Relaxed point defects in ZnN6 (P21/c)

Each is one defect in a periodic cell, named by the atoms that it adds and removes. Nearby atoms may have rearranged, and its site needn't be the most stable one. Unless it was free, the lattice is the bulk crystal's, which may come from another functional.

Rh in place of one Zn atom (N96RhZn15, atomic moments summing to 0.9 μB), loosely relaxed in HSE06:
112
Lattice="-6.1083 0 6.7497 -7.6254 0 -6.8129 0 -16.0526 0" pbc="T T T"
N -7.33 -3.967 -6.071
N -7.074 -0.842 -5.559
Rh -7.989 -15.075 -5.526
N -7.242 -4.828 -5.336
N -6.013 -12.789 -5.064
N -9.054 -8.596 -4.635
N -5.604 -8.569 -4.64
N -7.177 -5.755 -4.555
N -6.798 -1.48 -4.577
N -5.978 -11.769 -4.546
N -9.225 -11.689 -4.381
Zn -8.897 -6.637 -4.097
Zn -5.472 -6.623 -4.036
N -6.518 -2.091 -3.654
N -10.055 -1.612 -3.723
N -7.981 -15.003 -3.482
N -4.4 -14.383 -3.143
Zn -9.05 -9.418 -2.782
Zn -5.62 -9.45 -2.832
N -7.501 -15.245 -2.469
N -8.692 -4.269 -2.387
N -10.873 -15.004 -2.261
N -7.332 -10.292 -2.305
N -3.906 -10.277 -2.317
N -10.779 -10.248 -2.291
N -4.034 -14.874 -2.182
N -5.496 -7.485 -2.209
N -8.875 -7.446 -2.242
N -5.083 -4.357 -2.122
N -7.273 -11.386 -1.792
N -8.575 -3.307 -1.796
N -10.732 -11.279 -1.652
N -3.832 -11.252 -1.598
N -5.038 -3.336 -1.628
N -7.038 -15.525 -1.404
N -7.201 -12.415 -1.312
N -1.594 -6.905 -1.265
N -11.866 -6.797 -1.349
N -11.887 -2.249 -1.272
N -10.416 -15.463 -1.245
N -3.647 -15.387 -1.162
N -5.032 -7.074 -1.178
N -8.461 -6.966 -1.219
N -8.484 -2.272 -1.166
N -10.664 -12.244 -1.056
N -5.015 -2.24 -1.105
N -1.597 -2.216 -1.148
N -3.729 -12.159 -0.922
Zn -10.201 -1.376 -0.713
Zn -3.305 -1.285 -0.747
Zn -6.766 -1.446 -0.649
N -11.461 -6.282 -0.415
N -8.072 -6.504 -0.253
N -1.167 -6.449 -0.311
N -4.595 -6.677 -0.203
N -12.577 -9.364 0.082
N -9.124 -9.673 0.197
N -2.326 -9.485 0.204
N -5.725 -9.772 0.285
Zn -6.974 -14.583 0.418
Zn -10.459 -14.658 0.622
Zn -3.511 -14.6 0.7
N -3.132 -3.869 0.849
N -8.688 -13.798 1.031
N -10.037 -3.717 1.041
N -6.583 -3.706 1.045
N -12.172 -13.864 1.141
N -5.287 -13.781 1.096
N -1.83 -13.64 1.147
N -8.731 -9.162 1.137
N -12.159 -8.979 1.068
N -10.101 -0.563 1.13
N -6.749 -0.472 1.092
N -5.325 -9.231 1.206
N -1.892 -9.053 1.165
N -3.198 -0.539 1.15
N -3.039 -4.796 1.5
N -9.95 -4.698 1.608
N -6.498 -4.704 1.585
N -8.601 -12.81 1.735
N -1.729 -12.638 1.816
N -5.223 -12.839 1.864
N -8.309 -8.632 2.134
N -2.808 -1.091 2.149
N -4.892 -8.667 2.179
N -6.435 -5.765 2.165
N -2.978 -5.787 2.196
N -9.879 -5.747 2.213
N -9.667 -0.993 2.165
N -6.302 -0.828 2.154
N -8.506 -11.89 2.394
N -5.115 -11.971 2.588
Zn -8.157 -6.659 2.588
Zn -4.716 -6.685 2.553
N -9.26 -1.395 3.153
N -5.889 -1.153 3.165
N -3.665 -14.563 3.586
Zn -8.291 -9.378 4.022
N -4.493 -4.017 4.013
N -7.108 -14.296 4.104
Zn -4.86 -9.329 4.104
N -7.893 -4.098 4.206
N -6.58 -10.217 4.514
N -8.165 -7.39 4.484
N -4.679 -7.34 4.483
N -4.361 -3.165 4.753
N -7.788 -3.19 4.882
N -6.791 -14.847 5.05
N -6.492 -11.14 5.304
N -6.438 -15.481 6.019
N -6.371 -11.991 6.044
Zn -5.965 -1.398 6.094

Rh in place of one Zn atom (N96RhZn15, charge -1), loosely relaxed in HSE06:
112
Lattice="-6.1083 0 6.7497 -7.6254 0 -6.8129 0 -16.0526 0" pbc="T T T"
N -7.327 -3.971 -6.07
Rh -8.21 -15.074 -5.494
N -7.325 -0.862 -5.482
N -7.241 -4.816 -5.317
N -5.669 -12.483 -4.94
N -9.021 -8.539 -4.681
N -5.608 -8.524 -4.734
N -7.188 -5.73 -4.518
N -6.986 -1.498 -4.526
N -9.104 -11.522 -4.361
N -5.694 -11.494 -4.341
Zn -8.922 -6.597 -4.067
Zn -5.494 -6.63 -3.988
N -10.114 -1.741 -3.68
N -6.65 -2.107 -3.615
N -8.042 -14.991 -3.51
Zn -5.552 -9.701 -3.111
N -4.307 -14.385 -3.023
Zn -8.982 -9.451 -2.886
N -7.547 -15.225 -2.505
N -10.723 -10.21 -2.298
N -3.834 -10.234 -2.274
N -8.886 -7.467 -2.253
N -8.79 -4.312 -2.278
N -10.869 -15.011 -2.249
N -7.289 -10.251 -2.249
N -5.465 -7.589 -2.248
N -3.964 -14.908 -2.069
N -5.184 -4.407 -2.13
N -10.635 -11.289 -1.749
N -7.238 -11.347 -1.74
N -8.676 -3.329 -1.719
N -3.768 -11.232 -1.584
N -5.134 -3.38 -1.647
N -7.045 -15.522 -1.446
N -11.847 -6.761 -1.412
N -7.15 -12.371 -1.251
N -1.563 -6.854 -1.28
N -10.424 -15.444 -1.217
N -10.509 -12.293 -1.232
N -5.02 -7.187 -1.211
N -8.459 -7.02 -1.223
N -11.986 -2.188 -1.233
N -3.608 -15.457 -1.058
N -8.578 -2.278 -1.122
N -5.102 -2.283 -1.134
N -1.669 -2.231 -1.122
N -3.687 -12.154 -0.926
Zn -6.837 -1.401 -0.762
Zn -10.279 -1.352 -0.671
Zn -3.401 -1.365 -0.666
N -11.441 -6.238 -0.482
N -1.158 -6.374 -0.329
N -4.593 -6.814 -0.216
N -8.06 -6.591 -0.243
N -12.606 -9.274 -0.018
N -9.14 -9.73 0.248
N -2.256 -9.449 0.152
Zn -6.852 -14.578 0.343
N -5.736 -9.884 0.336
Zn -10.354 -14.602 0.637
N -3.211 -3.926 0.748
Zn -3.316 -14.767 0.87
N -8.552 -13.81 1.04
N -12.171 -8.903 0.968
N -6.635 -3.737 0.993
N -6.792 -0.484 1.03
N -5.155 -13.859 1.088
N -1.839 -9.001 1.112
N -10.107 -3.707 1.081
N -11.83 -13.488 1.199
N -1.828 -13.441 1.156
N -5.317 -9.309 1.224
N -8.737 -9.195 1.169
N -10.217 -0.521 1.172
N -3.492 -0.746 1.262
N -3.089 -4.819 1.439
N -6.525 -4.727 1.544
N -9.993 -4.696 1.63
N -8.475 -12.827 1.75
N -5.096 -12.892 1.82
N -1.663 -12.471 1.834
N -8.305 -8.642 2.149
N -6.444 -5.779 2.139
N -6.408 -0.865 2.106
N -4.861 -8.71 2.168
N -9.901 -5.755 2.214
N -3.004 -5.777 2.177
N -2.978 -1.268 2.216
N -9.778 -0.978 2.196
N -8.396 -11.911 2.417
N -4.973 -12 2.515
Zn -4.733 -6.732 2.464
Zn -8.173 -6.666 2.566
N -6.054 -1.21 3.134
N -9.369 -1.413 3.168
N -3.651 -14.604 3.58
N -7.118 -14.307 4.056
Zn -8.23 -9.359 4.053
Zn -4.808 -9.317 4.103
N -4.567 -3.99 4.085
N -7.926 -4.061 4.161
N -4.661 -7.318 4.429
N -6.522 -10.228 4.472
N -8.11 -7.366 4.473
N -4.45 -3.122 4.809
N -7.839 -3.176 4.871
N -6.834 -14.837 5.027
N -6.408 -11.162 5.247
N -6.506 -15.426 6.03
N -6.252 -12.023 5.969
Zn -6.071 -1.335 6.141

Rh in place of one Zn atom (N96RhZn15, charge -2, atomic moments summing to 0.9 μB), loosely relaxed in HSE06:
112
Lattice="-6.1083 0 6.7497 -7.6254 0 -6.8129 0 -16.0526 0" pbc="T T T"
N -7.371 -3.913 -5.922
N -6.571 -12.707 -5.779
Rh -7.04 -14.658 -5.601
N -7.355 -0.695 -5.454
N -7.288 -4.806 -5.227
N -5.976 -12.007 -5.06
N -5.718 -8.49 -4.75
N -9.167 -11.58 -4.685
N -9.047 -8.584 -4.673
N -7.216 -5.767 -4.487
N -6.969 -1.341 -4.52
N -5.322 -11.291 -4.398
Zn -5.493 -6.615 -3.997
Zn -8.905 -6.673 -3.941
N -10.043 -1.749 -3.756
N -6.613 -1.948 -3.613
N -7.352 -14.406 -3.347
Zn -9.082 -10.033 -3.314
Zn -5.613 -9.716 -3.095
N -4.272 -14.182 -2.978
N -10.793 -10.384 -2.364
N -7.155 -14.926 -2.345
N -7.389 -10.379 -2.342
N -5.503 -7.598 -2.27
N -8.682 -4.325 -2.317
N -10.763 -15.158 -2.201
N -5.087 -4.362 -2.16
N -3.908 -14.757 -2.065
N -3.911 -10.195 -2.124
N -8.924 -7.468 -2.138
N -11.987 -3.171 -1.925
N -8.56 -3.344 -1.756
N -10.77 -11.422 -1.725
N -5.029 -3.339 -1.669
N -7.311 -11.355 -1.625
N -3.874 -11.135 -1.362
N -6.924 -15.46 -1.284
N -11.858 -6.806 -1.329
N -10.261 -15.534 -1.177
N -5.032 -7.203 -1.239
N -8.463 -2.298 -1.156
N -11.889 -2.241 -1.155
N -3.521 -15.357 -1.091
N -10.712 -12.387 -1.131
N -8.496 -7.049 -1.116
N -4.99 -2.25 -1.139
N -1.529 -2.193 -1.088
N -7.214 -12.254 -0.935
Zn -6.739 -1.369 -0.812
Zn -3.266 -1.275 -0.827
N -3.845 -12.002 -0.625
Zn -10.16 -1.416 -0.61
N -1.104 -6.334 -0.517
N -11.49 -6.264 -0.395
N -4.584 -6.836 -0.253
N -8.081 -6.667 -0.11
N -12.615 -9.353 -0.028
N -2.317 -9.186 0.058
N -9.219 -9.919 0.195
N -5.879 -9.766 0.381
Zn -7.107 -14.71 0.611
N -3.091 -4.006 0.746
Zn -10.755 -14.786 0.82
Zn -3.543 -14.757 0.854
N -6.531 -3.829 0.925
N -12.224 -8.911 0.95
N -10.022 -3.762 0.978
N -8.858 -13.931 1.138
N -8.856 -9.356 1.113
N -1.879 -8.885 1.061
N -6.827 -0.634 1.084
N -5.343 -13.935 1.198
N -3.293 -0.689 1.158
N -5.387 -9.261 1.276
N -10.114 -0.738 1.267
N -1.95 -13.745 1.371
N -3.015 -4.89 1.455
N -6.445 -4.803 1.507
N -9.961 -4.731 1.568
N -8.679 -12.936 1.817
N -1.803 -12.651 1.771
N -5.256 -12.964 1.921
N -8.467 -8.759 2.089
N -6.4 -5.839 2.133
N -2.837 -1.229 2.131
N -6.326 -1.056 2.096
N -4.855 -8.732 2.222
N -9.9 -5.764 2.198
N -2.965 -5.839 2.21
Zn -8.166 -6.783 2.274
N -9.667 -1.126 2.302
N -8.495 -12.013 2.454
N -5.131 -12.06 2.599
Zn -4.697 -6.749 2.572
N -5.86 -1.451 3.058
N -9.241 -1.463 3.312
N -3.61 -14.772 3.644
N -7.05 -14.528 3.767
Zn -8.356 -9.322 4.021
Zn -4.856 -9.384 4.185
N -7.735 -4.026 4.195
N -4.475 -4.039 4.161
N -8.121 -7.325 4.312
N -6.634 -10.196 4.424
N -4.631 -7.379 4.504
N -6.552 -14.973 4.702
N -7.67 -3.142 4.907
N -6.746 -11.226 5.071
N -7.652 -6.814 5.293
N -6.026 -15.405 5.688
N -6.879 -12.18 5.668
Zn -5.944 -1.257 6.177

Rh in place of one Zn atom (N96RhZn15, charge -3), relaxed in HSE06:
112
Lattice="-6.1083 0 6.7497 -7.6254 0 -6.8129 0 -16.0526 0" pbc="T T T"
N -7.267 -3.828 -5.735
N -6.394 -12.675 -5.499
N -7.719 -0.832 -5.46
N -7.21 -4.769 -5.101
N -5.888 -12.022 -4.699
N -9.135 -11.451 -4.734
N -8.934 -8.497 -4.563
N -5.617 -8.519 -4.633
N -7.193 -1.15 -4.465
N -7.155 -5.778 -4.43
Zn -5.421 -6.625 -3.953
N -5.313 -11.411 -3.856
N -10.206 -1.938 -3.894
Zn -8.856 -6.599 -3.783
N -6.686 -1.458 -3.464
Zn -9.005 -10.028 -3.292
N -4.544 -14.33 -3.045
N -7.907 -13.913 -3.003
Zn -5.567 -9.666 -2.912
N -10.689 -15.291 -2.485
N -5.141 -4.285 -2.371
N -10.715 -10.384 -2.321
N -8.648 -4.413 -2.267
N -7.469 -14.581 -2.194
N -5.457 -7.527 -2.177
N -4.066 -14.798 -2.125
N -7.404 -10.237 -2.147
N -8.968 -7.435 -2.004
N -3.829 -10.071 -1.925
N -10.619 -11.501 -1.834
N -8.562 -3.389 -1.774
N -5.045 -3.286 -1.829
N -12.056 -3.212 -1.786
N -10.112 -15.63 -1.494
N -10.475 -12.541 -1.399
N -7.311 -11.172 -1.378
N -6.996 -15.263 -1.312
N -3.81 -11.102 -1.292
Zn -6.762 -1.195 -1.314
N -3.555 -15.309 -1.153
N -4.957 -7.117 -1.167
N -11.838 -6.868 -1.187
N -8.477 -2.313 -1.238
N -11.94 -2.179 -1.165
N -4.992 -2.233 -1.242
N -1.521 -2.093 -1.247
N -8.475 -7.114 -0.98
Zn -3.289 -1.227 -0.94
N -3.808 -12.058 -0.672
Zn -10.156 -1.406 -0.699
N -7.186 -12.019 -0.63
N -1.036 -6.198 -0.495
Rh -13.069 -13.88 -0.156
N -4.485 -6.74 -0.195
N -11.467 -6.336 -0.249
N -7.998 -6.83 0.032
N -12.549 -9.446 0.131
N -2.195 -9.011 0.141
Zn -10.858 -14.66 0.429
N -9.314 -10.015 0.433
N -5.799 -9.62 0.419
N -6.469 -4.104 0.622
Zn -7.155 -14.841 0.685
N -3.033 -4.069 0.73
Zn -3.563 -14.763 0.836
N -6.817 -0.78 0.83
N -9.906 -3.816 1.013
N -8.922 -13.995 1.062
N -12.143 -8.976 1.089
N -10.274 -0.682 1.132
N -3.285 -0.713 1.05
N -5.393 -13.963 1.161
N -1.761 -8.75 1.158
N -2.092 -13.576 1.339
N -8.861 -9.449 1.31
N -5.318 -9.171 1.348
N -6.378 -4.938 1.389
N -2.969 -4.899 1.503
N -9.853 -4.782 1.612
N -1.853 -12.511 1.739
N -8.766 -13.073 1.839
N -5.301 -12.966 1.841
N -6.328 -1.318 1.788
N -2.921 -1.337 2.01
N -8.383 -8.846 2.24
N -6.335 -5.837 2.204
N -9.804 -1.041 2.167
N -4.804 -8.696 2.332
Zn -8.08 -6.858 2.335
N -9.804 -5.808 2.253
N -2.924 -5.794 2.324
N -5.168 -12.032 2.48
N -8.601 -12.221 2.578
Zn -4.645 -6.715 2.739
N -5.868 -1.835 2.698
N -9.365 -1.356 3.18
N -7.219 -14.948 3.395
N -3.632 -14.91 3.408
N -7.807 -3.963 4.09
Zn -8.208 -9.368 4.199
N -6.622 -15.171 4.348
Zn -4.815 -9.455 4.267
N -7.946 -7.346 4.375
N -4.54 -4.183 4.444
N -6.551 -10.326 4.591
N -4.607 -7.424 4.636
N -7.698 -3.061 4.775
N -6.594 -11.434 5.135
N -7.533 -6.75 5.333
N -6.01 -15.389 5.361
N -6.531 -12.47 5.628
Zn -5.958 -1.139 6.177

Fe in place of one Zn atom (FeN96Zn15, atomic moments summing to 3.8 μB), relaxed in r2SCAN+rVV10:
112
Lattice="-6.1083 0 6.7497 -7.6254 0 -6.8129 0 -16.0526 0" pbc="T T T"
N -7.335 -3.991 -6.093
Fe -7.701 -14.829 -5.666
N -7.48 -0.821 -5.539
N -7.232 -4.85 -5.343
N -5.883 -12.759 -5.053
N -9.055 -8.633 -4.599
N -5.597 -8.572 -4.596
N -7.158 -5.779 -4.551
N -7.057 -1.445 -4.591
N -5.824 -11.762 -4.487
N -9.261 -11.856 -4.309
Zn -8.872 -6.663 -4.115
Zn -5.448 -6.617 -4.024
N -6.653 -2.02 -3.678
N -10.119 -1.563 -3.681
N -7.727 -14.776 -3.488
N -4.329 -14.448 -3.209
Zn -5.609 -9.421 -2.766
Zn -9.052 -9.397 -2.725
N -7.355 -15.136 -2.454
N -8.728 -4.246 -2.423
N -10.831 -14.958 -2.264
N -7.329 -10.286 -2.31
N -3.895 -10.269 -2.294
N -10.781 -10.243 -2.294
N -3.966 -14.933 -2.231
N -5.467 -7.469 -2.189
N -8.847 -7.434 -2.244
N -5.174 -4.353 -2.23
N -7.259 -11.37 -1.76
N -8.611 -3.284 -1.812
N -5.103 -3.341 -1.697
N -10.714 -11.26 -1.623
N -3.808 -11.276 -1.608
N -6.973 -15.511 -1.375
N -10.341 -15.432 -1.26
N -11.851 -6.87 -1.319
N -3.584 -15.439 -1.2
N -7.168 -12.393 -1.247
N -5.004 -7.039 -1.156
N -1.578 -6.959 -1.22
N -8.427 -6.938 -1.222
N -8.517 -2.25 -1.167
N -11.954 -2.178 -1.241
N -1.626 -2.201 -1.175
N -5.059 -2.258 -1.134
N -10.621 -12.211 -0.99
N -3.693 -12.213 -0.959
Zn -10.234 -1.352 -0.761
Zn -6.792 -1.431 -0.679
Zn -3.346 -1.348 -0.741
N -11.435 -6.385 -0.362
N -8.033 -6.458 -0.254
N -4.57 -6.619 -0.177
N -1.15 -6.526 -0.245
N -12.569 -9.401 0.118
N -5.732 -9.711 0.233
N -9.128 -9.591 0.161
N -2.332 -9.556 0.235
Zn -6.94 -14.594 0.433
Zn -10.354 -14.67 0.612
Zn -3.528 -14.676 0.669
N -3.12 -3.863 0.878
N -10.026 -3.806 0.924
N -8.635 -13.796 1.044
N -12.06 -13.813 1.087
N -5.257 -13.797 1.071
N -8.722 -9.119 1.128
N -12.152 -8.998 1.11
N -6.57 -3.72 1.066
N -10.229 -0.588 1.115
N -3.326 -0.597 1.144
N -6.795 -0.491 1.087
N -1.847 -13.815 1.194
N -5.326 -9.203 1.181
N -1.895 -9.108 1.2
N -3.025 -4.801 1.531
N -9.924 -4.756 1.558
N -6.476 -4.724 1.613
N -8.569 -12.781 1.724
N -5.185 -12.811 1.791
N -1.774 -12.804 1.87
N -8.286 -8.63 2.147
N -9.777 -1.067 2.133
N -4.89 -8.675 2.182
N -9.844 -5.774 2.228
N -6.405 -5.791 2.2
N -2.96 -5.803 2.225
N -2.899 -1.093 2.164
N -6.353 -0.858 2.155
N -8.488 -11.837 2.367
N -5.079 -11.9 2.477
Zn -8.123 -6.661 2.631
Zn -4.687 -6.696 2.58
N -9.357 -1.523 3.102
N -5.939 -1.197 3.172
N -3.656 -14.506 3.593
N -7.023 -14.241 3.922
Zn -8.282 -9.397 4.02
Zn -4.873 -9.365 4.09
N -4.539 -4.042 4.128
N -7.882 -4.169 4.269
N -6.581 -10.249 4.526
N -8.146 -7.422 4.508
N -4.67 -7.385 4.491
N -4.423 -3.142 4.828
N -6.662 -14.802 4.861
N -7.794 -3.218 4.903
N -6.506 -11.158 5.342
N -6.285 -15.386 5.858
N -6.402 -11.996 6.115
Zn -6.039 -1.314 6.074

Fe in place of one Zn atom (FeN96Zn15, charge +2, atomic moments summing to 3.8 μB), loosely relaxed in r2SCAN+rVV10:
112
Lattice="-6.1083 0 6.7497 -7.6254 0 -6.8129 0 -16.0526 0" pbc="T T T"
N -7.403 -3.858 -5.871
N -7.601 -0.846 -5.536
Fe -7.902 -14.953 -5.418
N -7.257 -4.809 -5.242
N -6.302 -12.119 -4.979
N -9.447 -11.729 -4.691
N -9.038 -8.609 -4.568
N -5.591 -8.602 -4.558
N -7.152 -5.809 -4.589
N -7.111 -1.311 -4.502
N -5.676 -11.708 -4.159
Zn -8.903 -6.669 -4.082
Zn -5.417 -6.659 -4.041
N -10.084 -1.596 -3.715
N -7.698 -14.655 -3.512
N -6.661 -1.748 -3.549
N -4.404 -14.569 -3.314
Zn -9.055 -9.352 -2.67
Zn -5.594 -9.35 -2.649
N -5.247 -4.253 -2.603
N -8.674 -4.197 -2.627
N -7.287 -14.932 -2.446
N -10.641 -15.082 -2.284
N -4.115 -15.041 -2.303
N -10.75 -10.3 -2.289
N -7.327 -10.251 -2.299
N -3.862 -10.203 -2.232
N -8.87 -7.38 -2.205
N -5.481 -7.389 -2.173
N -5.144 -3.393 -1.852
N -8.546 -3.338 -1.881
N -10.709 -11.311 -1.609
N -7.263 -11.263 -1.619
N -3.786 -11.244 -1.601
N -6.905 -15.243 -1.388
N -11.877 -6.805 -1.351
N -10.114 -15.585 -1.31
N -1.57 -6.861 -1.259
N -3.808 -15.542 -1.246
N -8.428 -6.856 -1.207
N -5.031 -6.915 -1.153
N -11.94 -2.329 -1.199
N -1.627 -2.276 -1.221
N -5.076 -2.46 -1.066
N -8.45 -2.392 -1.107
N -10.651 -12.264 -0.972
N -7.169 -12.215 -0.987
N -3.697 -12.222 -1.006
Zn -10.197 -1.506 -0.75
Zn -3.396 -1.435 -0.784
N -12.901 -14.492 -0.367
N -11.518 -6.262 -0.402
N -1.142 -6.39 -0.301
N -8.01 -6.343 -0.265
N -4.617 -6.457 -0.183
Zn -6.779 -2.094 -0.102
N -9.137 -9.567 0.145
N -5.697 -9.698 0.206
N -12.559 -9.44 0.156
N -2.268 -9.447 0.207
Zn -6.859 -14.659 0.514
N -12.138 -14.441 0.488
Zn -10.08 -14.841 0.557
Zn -3.571 -14.747 0.586
N -3.074 -3.857 0.838
N -10.062 -3.78 0.953
N -1.862 -13.863 1.09
N -8.557 -13.826 1.088
N -8.711 -9.103 1.107
N -12.145 -9.026 1.146
N -10.224 -0.702 1.126
N -3.284 -0.654 1.094
N -6.747 -0.548 1.133
N -5.211 -13.845 1.159
N -5.286 -9.199 1.156
N -1.856 -9.037 1.198
N -6.612 -3.594 1.323
N -9.943 -4.764 1.529
N -2.996 -4.79 1.5
N -1.857 -12.753 1.62
N -8.575 -12.77 1.706
N -6.486 -4.669 1.719
N -5.144 -12.868 1.893
N -8.252 -8.625 2.122
N -9.848 -5.816 2.136
N -2.867 -1.14 2.124
N -4.848 -8.679 2.161
N -6.393 -5.77 2.187
N -2.949 -5.785 2.201
N -9.826 -1.157 2.179
N -6.233 -0.807 2.218
N -8.562 -11.795 2.302
Zn -4.652 -6.725 2.541
N -5.056 -11.968 2.594
Zn -8.137 -6.678 2.588
N -9.467 -1.594 3.178
N -5.755 -1.049 3.23
N -3.506 -14.607 3.605
N -7.227 -14.278 3.773
N -4.531 -3.911 3.858
Zn -8.271 -9.328 4.027
Zn -4.819 -9.363 4.084
N -8.018 -4.162 4.119
N -6.562 -10.192 4.481
N -8.144 -7.355 4.486
N -4.637 -7.375 4.463
N -7.277 -15.022 4.598
N -4.405 -3.154 4.707
N -7.86 -3.262 4.807
N -6.54 -11.15 5.238
N -6.503 -12.045 5.952
Zn -6.062 -2.174 6.541

Fe in place of one Zn atom (FeN96Zn15, charge -2), loosely relaxed in r2SCAN+rVV10:
112
Lattice="-6.1083 0 6.7497 -7.6254 0 -6.8129 0 -16.0526 0" pbc="T T T"
N -7.232 -15.957 -5.978
N -7.229 -3.647 -5.493
N -6.571 -13.216 -5.255
N -7.163 -4.668 -4.974
N -6.994 -0.341 -4.871
N -6.13 -12.237 -4.775
N -5.601 -8.524 -4.654
N -9.24 -11.851 -4.598
N -8.931 -8.605 -4.558
N -7.112 -5.758 -4.42
N -5.5 -11.365 -4.279
Zn -8.834 -6.643 -4.019
Zn -5.411 -6.656 -3.928
N -6.755 -0.778 -3.829
N -4.717 -14.08 -3.07
Zn -5.543 -9.764 -3.021
N -8.054 -14.128 -2.89
Zn -8.969 -9.431 -2.729
N -10.744 -15.29 -2.569
N -5.271 -4.267 -2.396
N -10.675 -10.342 -2.298
N -8.719 -4.337 -2.276
N -4.207 -14.663 -2.223
N -7.305 -10.285 -2.152
N -5.42 -7.608 -2.182
N -8.863 -7.465 -2.16
N -3.822 -10.231 -2.081
N -7.598 -14.733 -2.031
N -10.531 -11.476 -1.886
N -5.229 -3.246 -1.868
N -8.632 -3.303 -1.784
N -12.066 -3.159 -1.778
N -10.353 -15.567 -1.46
N -10.385 -12.554 -1.51
N -7.269 -11.239 -1.39
N -3.813 -11.212 -1.356
N -3.66 -15.263 -1.319
N -8.561 -2.207 -1.258
N -5.171 -2.173 -1.3
N -11.757 -6.894 -1.199
N -11.987 -2.112 -1.155
N -1.563 -2.06 -1.172
Zn -3.395 -1.179 -1.248
N -7.107 -15.346 -1.1
N -4.95 -7.221 -1.141
N -8.397 -7.049 -1.123
N -1.398 -6.991 -1.142
Zn -6.858 -1.245 -0.859
N -7.191 -12.115 -0.654
N -3.792 -12.112 -0.646
Zn -10.236 -1.322 -0.64
N -11.364 -6.357 -0.259
N -1.006 -6.487 -0.183
N -4.506 -6.872 -0.133
N -7.965 -6.654 -0.134
Zn -10.954 -14.129 -0.046
Fe -13.407 -14.05 -0.015
N -12.53 -9.447 0.087
N -9.177 -9.679 0.318
N -2.24 -9.497 0.278
N -5.728 -9.748 0.422
N -3.112 -4.163 0.606
Zn -3.51 -14.745 0.66
N -6.471 -4.034 0.84
N -3.369 -0.719 0.837
Zn -7.244 -14.754 0.87
N -9.094 -13.824 0.914
N -1.773 -13.812 0.898
N -5.355 -13.986 1.125
N -12.125 -8.967 1.053
N -9.834 -3.872 1.068
N -6.914 -0.737 1.105
N -1.791 -9.063 1.24
N -10.196 -0.678 1.203
N -8.738 -9.237 1.284
N -5.3 -9.271 1.375
N -3.018 -4.964 1.418
N -6.395 -4.936 1.545
N -1.743 -12.809 1.581
N -8.915 -12.873 1.664
N -9.782 -4.834 1.689
N -2.92 -1.323 1.784
N -5.209 -13.025 1.865
N -6.367 -1.201 2.078
N -9.787 -1.074 2.242
N -8.275 -8.772 2.304
N -9.756 -5.863 2.349
N -6.339 -5.901 2.291
N -2.938 -5.831 2.28
N -8.69 -12.008 2.388
N -4.846 -8.764 2.381
N -5.038 -12.129 2.565
Zn -8.05 -6.81 2.728
Zn -4.616 -6.799 2.712
N -2.511 -1.905 2.694
N -5.86 -1.626 3.021
N -3.519 -14.93 3.224
N -7.426 -14.666 3.215
N -9.374 -1.43 3.275
N -6.85 -14.918 4.191
Zn -8.12 -9.579 4.202
Zn -4.852 -9.493 4.313
N -7.756 -4.102 4.379
N -4.526 -4.141 4.448
N -7.917 -7.533 4.607
N -4.548 -7.462 4.629
N -6.477 -10.525 4.662
N -7.681 -3.113 4.959
N -6.285 -15.185 5.216
N -6.459 -11.579 5.363
N -5.989 -12.533 5.867
Zn -6.012 -1.011 5.943
